Relaxed point defects in B3GeNa (R-3m)

Each is one defect in a periodic cell, named by the atoms that it adds and removes. Nearby atoms may have rearranged, and its site needn't be the most stable one. Unless it was free, the lattice is the bulk crystal's, which may come from another functional.

One interstitial H atom (B36Ge12HNa12, charge +1), loosely relaxed in r2SCAN+rVV10:
61
Lattice="-2.555 -7.3756 5.4185 -7.6649 1.4751 5.4185 -7.6649 -1.4751 -5.4185" pbc="T T T"
Na -7.652 -1.477 -1.896
Ge -10.215 -2.956 -1.498
Ge -5.111 -2.958 -1.506
B -7.658 -5.435 -0.734
B -11.89 -3.924 -0.72
B -8.536 -3.919 -0.735
B -6.793 -3.919 -0.745
B -10.22 -1.018 -0.715
B -5.109 -1.006 -0.743
B -10.219 -7.849 0.68
B -11.886 -4.935 0.702
B -8.533 -4.943 0.693
B -6.785 -4.923 0.692
B -12.759 -3.423 0.709
B -7.668 -3.436 0.682
B -14.464 -0.512 0.678
B -11.171 -0.473 0.654
B -5.96 -0.492 0.684
B -4.225 -0.504 0.693
B -0.873 -0.509 0.67
B -9.465 -0.423 0.708
Ge -10.212 -5.916 1.467
Ge -12.797 -1.468 1.467
Ge -2.54 -1.467 1.465
Ge -7.401 -1.616 1.56
Na -12.78 -7.376 1.759
Na -7.683 -7.371 1.81
Na -15.332 -2.959 1.822
Na -10.247 -2.972 1.801
H -8.888 -0.73 1.758
Na -4.947 -3.035 1.893
Na -12.764 -4.421 3.581
Na -7.657 -4.441 3.636
Na -2.54 -4.428 3.65
Na -5.094 0.012 3.632
Na -10.247 0.019 3.75
Ge -15.336 -5.9 3.889
Ge -10.216 -5.906 3.918
Ge -5.112 -5.901 3.891
Ge -7.638 -1.493 3.963
B -13.65 -6.867 4.647
B -17.007 -6.871 4.677
B -11.897 -6.854 4.699
B -8.543 -6.876 4.688
B -6.793 -6.868 4.689
B -3.43 -6.872 4.67
B -10.217 -3.962 4.677
B -5.097 -3.965 4.694
B -9.347 -2.454 4.673
B -5.966 -2.457 4.71
B -11.092 -2.447 4.681
B -7.662 0.474 4.659
B -7.657 -6.362 6.117
B -12.842 -6.308 6.074
B -11.082 -3.459 6.102
B -9.334 -3.456 6.098
B -5.966 -3.464 6.123
B -10.205 -1.945 6.106
Ge -12.779 -4.404 6.886
Ge -7.654 -4.418 6.885
Na -10.22 -5.858 7.22

One interstitial H atom (B36Ge12HNa12, charge -1), loosely relaxed in r2SCAN+rVV10:
61
Lattice="-2.555 -7.3756 5.4185 -7.6649 1.4751 5.4185 -7.6649 -1.4751 -5.4185" pbc="T T T"
Na -7.698 -1.491 -1.786
Ge -10.257 -2.962 -1.514
Ge -5.128 -2.981 -1.516
B -10.297 -1.014 -0.887
B -7.69 -5.434 -0.73
B -11.913 -3.957 -0.726
B -8.577 -3.927 -0.737
B -6.824 -3.926 -0.745
B -5.114 -1.032 -0.725
B -10.214 -7.87 0.709
B -11.899 -4.963 0.705
B -8.556 -4.932 0.699
B -6.82 -4.893 0.699
B -12.77 -3.447 0.709
B -7.706 -3.393 0.668
B -11.004 -0.556 0.701
B -14.452 -0.524 0.703
B -5.97 -0.526 0.703
B -4.222 -0.528 0.689
B -0.872 -0.533 0.688
B -9.356 -0.222 1.215
Ge -12.75 -1.48 1.447
Ge -10.224 -5.926 1.496
Ge -7.661 -1.471 1.469
Ge -2.551 -1.518 1.458
Na -10.212 -2.899 1.722
Na -7.66 -7.425 1.788
Na -15.314 -2.963 1.777
Na -5.127 -2.963 1.774
Na -12.793 -7.422 1.864
H -9.114 0.431 2.25
Na -12.764 -4.468 3.63
Na -7.674 -4.447 3.573
Na -2.557 -4.423 3.637
Na -5.119 -0.018 3.576
Ge -15.338 -5.911 3.921
Ge -5.108 -5.938 3.887
Ge -7.645 -1.52 3.915
Na -10.252 -0.052 3.855
Ge -10.243 -5.958 3.961
B -13.679 -6.963 4.607
B -17.019 -6.893 4.689
B -8.524 -6.891 4.692
B -6.785 -6.892 4.69
B -3.424 -6.892 4.692
B -10.22 -3.994 4.677
B -5.113 -3.993 4.693
B -11.101 -2.486 4.672
B -9.348 -2.481 4.668
B -5.99 -2.483 4.713
B -7.65 0.437 4.694
B -11.856 -7.017 4.828
B -12.918 -6.308 5.986
B -7.65 -6.391 6.119
B -11.098 -3.475 6.1
B -9.347 -3.474 6.096
B -5.974 -3.489 6.125
B -10.22 -1.969 6.088
Ge -12.818 -4.416 6.841
Ge -7.659 -4.431 6.886
Na -10.114 -5.806 7.22

One interstitial H atom (B36Ge12HNa12, atomic moments summing to 0.5 μB), loosely relaxed in r2SCAN+rVV10:
61
Lattice="-2.555 -7.3756 5.4185 -7.6649 1.4751 5.4185 -7.6649 -1.4751 -5.4185" pbc="T T T"
Na -7.662 -1.473 -1.658
Ge -10.234 -2.935 -1.498
Ge -5.111 -2.939 -1.513
B -7.69 -5.439 -0.777
B -6.795 -3.934 -0.762
B -5.08 -0.996 -0.753
B -11.905 -3.911 -0.684
B -8.55 -3.917 -0.734
B -10.263 -0.989 -0.707
B -6.787 -4.959 0.634
B -4.169 -0.476 0.636
B -11.257 -0.422 0.622
B -10.229 -7.837 0.681
B -11.88 -4.925 0.741
B -8.521 -4.943 0.689
B -7.625 -3.457 0.68
B -14.487 -0.505 0.683
B -5.897 -0.516 0.691
B -0.883 -0.496 0.679
B -12.752 -3.416 0.758
B -9.578 -0.386 0.761
Ge -10.207 -5.905 1.49
Ge -12.825 -1.458 1.477
Ge -2.538 -1.469 1.458
Na -10.167 -2.875 1.727
Ge -7.101 -1.792 1.683
H -8.91 -0.781 1.663
Na -12.77 -7.378 1.798
Na -7.709 -7.367 1.828
Na -15.347 -2.951 1.834
Na -4.77 -3.134 2.022
Na -12.764 -4.418 3.579
Na -7.643 -4.4 3.564
Na -10.234 0.019 3.635
Na -5.115 -0.006 3.578
Na -2.533 -4.445 3.697
Ge -15.375 -5.892 3.847
Ge -10.227 -5.915 3.922
Ge -5.112 -5.867 3.883
Ge -7.643 -1.483 3.992
B -13.7 -6.842 4.61
B -6.789 -6.836 4.647
B -17.024 -6.87 4.676
B -11.939 -6.852 4.718
B -8.533 -6.869 4.691
B -3.447 -6.862 4.674
B -10.218 -3.961 4.655
B -5.101 -3.939 4.725
B -9.353 -2.451 4.654
B -11.094 -2.445 4.665
B -7.683 0.483 4.664
B -5.987 -2.436 4.788
B -7.634 -6.367 6.106
B -12.921 -6.286 6.051
B -11.083 -3.47 6.077
B -9.335 -3.463 6.074
B -10.204 -1.953 6.092
B -5.958 -3.466 6.17
Ge -12.792 -4.402 6.86
Ge -7.673 -4.428 6.868
Na -10.247 -5.991 7.133
